Relaxed structures: AlAs0.75Sb0.25/In0.3125Al0.6875As on In0.3125Al0.6875As(001)

Each layer is strained to the substrate's lattice, and an alloy is one quasirandom cell.

Bulk AlAs0.75Sb0.25, strained in its (001) plane (16 Al, 12 As and 4 Sb atoms), relaxed in r2SCAN+rVV10:
32
Lattice="8.1982 0 0 0 8.1982 0 0 0 11.5596" pbc="T T T"
Al 0.111 4.086 0.642
Al 0.025 0.016 0.725
Al 4.075 0 0.746
Al 3.982 4.1 0.666
As 2.035 0.017 2.139
As 6.166 0.025 2.132
As 2.031 4.078 2.144
Sb 6.161 4.086 2.14
Al 1.964 6.151 3.478
Al 2.041 2.041 3.561
Al 6.26 6.255 3.605
Al 6.153 1.956 3.684
As 0.05 2.033 5.026
As 4.047 2.03 5.018
As 0.065 6.165 5.031
Sb 4.063 6.16 5.031
Al 0.119 0.005 6.441
Al 0.102 4.093 6.421
Al 3.977 0.1 6.527
Al 3.993 3.992 6.506
As 2.025 0.016 7.983
Sb 6.167 0.015 7.968
As 2.026 4.082 7.978
Sb 6.166 4.083 7.969
Al 2.031 2.034 9.393
Al 2.048 6.163 9.372
Al 6.16 2.049 9.593
Al 6.145 6.148 9.567
As 0.057 2.03 10.867
As 4.04 2.031 10.868
As 0.054 6.168 10.865
As 4.04 6.168 10.867

A superlattice of the two layers (39 Al, 42 As, 9 In and 6 Sb atoms), relaxed in r2SCAN:
96
Lattice="8.1982 0 0 0 8.1982 0 0 0 34.7054" pbc="T T T"
Al 0.021 0.012 0.732
Al 0.11 4.09 0.68
Al 3.986 4.116 0.739
Al 4.084 8.185 0.813
As 2.021 0.005 2.168
As 6.182 0.029 2.169
As 2.022 4.092 2.19
Sb 6.172 4.081 2.186
Al 1.957 6.156 3.521
Al 2.036 2.039 3.581
Al 6.272 6.258 3.635
Al 6.159 1.953 3.72
As 4.044 2.029 5.036
As 0.053 2.033 5.053
As 0.063 6.166 5.068
Sb 4.069 6.162 5.051
Al 0.099 4.093 6.443
Al 0.117 0.007 6.462
Al 3.976 0.101 6.542
Al 3.992 3.992 6.521
As 2.024 0.017 7.99
Sb 6.164 0.017 7.98
As 2.025 4.085 7.988
Sb 6.165 4.084 7.985
Al 2.028 2.034 9.391
Al 2.043 6.168 9.374
Al 6.163 2.048 9.6
Al 6.147 6.153 9.577
As 0.061 2.025 10.87
As 4.035 2.033 10.853
As 0.058 6.179 10.873
As 4.033 6.173 10.857
Al 0.116 4.086 12.191
Al 3.973 4.101 12.2
Al 0.031 0.023 12.304
Al 4.064 0.008 12.284
As 2.056 0.032 13.714
As 6.139 0.036 13.669
As 2.036 4.076 13.689
Sb 6.151 4.09 13.654
Al 1.98 6.146 15.019
Al 2.065 2.062 15.14
Al 6.225 6.256 15.115
Al 6.122 1.974 15.206
As 0.015 2.028 16.497
As 0.038 6.171 16.475
As 4.075 2.126 16.604
Sb 4.066 6.076 16.584
In 0.02 4.105 18.077
In 0.059 8.19 18.118
In 4.043 0.07 18.211
Al 4.073 4.011 18.184
As 6.075 4.163 19.578
As 2.115 4.07 19.689
As 6.176 8.117 19.668
As 2.021 0.015 19.832
In 6.167 2.063 21.129
Al 2.06 6.115 21.107
Al 6.139 6.123 21.05
Al 2.041 2.072 21.156
As 4.125 6.138 22.474
As 8.174 6.125 22.464
As 4.013 2.049 22.607
As 0.095 2.057 22.637
Al 4.109 4.129 23.907
Al 8.19 4.136 23.926
Al 8.192 8.149 23.922
Al 4.106 8.158 23.905
As 2.056 4.212 25.241
As 6.144 4.1 25.31
As 2.065 8.083 25.263
As 6.132 8.192 25.331
In 2.073 2.062 26.722
Al 6.13 2.064 26.722
Al 2.07 6.133 26.724
Al 6.131 6.13 26.717
As 0.008 6.14 28.035
As 4.094 6.044 28.121
As 8.098 2.052 28.153
As 4.205 2.151 28.24
In 0.009 4.136 29.699
Al 4.102 4.139 29.681
In 4.112 8.158 29.661
In 8.194 8.156 29.678
As 2.161 4.108 31.214
As 6.046 4.23 31.163
As 6.146 8.079 31.258
As 2.062 8.195 31.26
Al 2.085 2.046 32.601
In 6.118 2.08 32.639
Al 2.073 6.157 32.622
Al 6.131 6.13 32.693
As 0.117 2.047 34.046
As 0.027 6.151 34.025
As 3.983 2.033 34.143
As 4.076 6.168 34.075
